Relaxed surfaces of LaNaNi4In4 (P2/m)

Miller indices refer to the conventional cell with roughly a = 10.1 Å, b = 4.1 Å, c = 5.0 Å, beta = 103.5°. A slab's termination, or an adsorbate's site, needn't be the most stable one. Unless it was free, the lattice is the bulk crystal's, which may come from another functional.

A (100) slab (8 In, 2 La, 2 Na and 8 Ni atoms), relaxed in PBEsol with the first 10 atoms held:
20
Lattice="4.0691 0 0 0 5.0102 0 0 0 33.6051" pbc="T T F"
La 0 2.693 12.677
In 2.035 0.189 14.169
Ni 2.035 2.704 14.882
Ni 0 1.441 15.169
In 0 3.913 16.072
Na 2.035 1.534 17.533
In 0 4.164 18.995
Ni 0 1.626 19.897
Ni 2.035 0.363 20.184
In 2.035 2.878 20.897
Na 2.035 4.167 7.962
In 0 1.485 9.236
Ni 0 3.973 10.08
Ni 2.035 2.693 10.444
In 2.035 0.19 11.202
La 0 0.346 22.415
In 2.035 2.865 23.884
Ni 2.035 0.355 24.651
Ni 0 4.086 24.936
In 0 1.563 25.786

A (100) slab (16 In, 4 La, 4 Na and 16 Ni atoms), relaxed in PBEsol:
40
Lattice="4.0691 0 0 0 10.0203 0 0 0 35.0664" pbc="T T F"
Na 2.035 9.227 7.938
In 0 1.532 9.217
In 0 6.547 9.297
Ni 0 4.011 10.102
Ni 0 9.044 10.064
Ni 2.035 2.742 10.395
Ni 2.035 7.755 10.456
In 2.035 0.241 11.194
In 2.035 5.236 11.172
La 0 2.743 12.637
La 0 7.765 12.676
In 2.035 0.222 14.161
In 2.035 5.23 14.151
Ni 2.035 2.733 14.884
Ni 2.035 7.739 14.892
Ni 0 1.482 15.166
Ni 0 6.486 15.178
In 0 3.951 16.071
In 0 8.964 16.076
Na 2.035 1.533 17.529
Na 2.035 6.544 17.537
In 0 4.127 18.996
In 0 9.134 18.991
Ni 0 1.591 19.889
Ni 0 6.595 19.901
Ni 2.035 0.338 20.175
Ni 2.035 5.344 20.182
In 2.035 2.848 20.915
In 2.035 7.856 20.906
La 0 0.313 22.391
La 0 5.335 22.43
In 2.035 2.841 23.895
In 2.035 7.837 23.873
Ni 2.035 0.322 24.611
Ni 2.035 5.336 24.672
Ni 0 4.066 24.964
Ni 0 9.054 25.002
In 0 1.53 25.769
In 0 6.545 25.849
Na 2.035 8.871 27.129
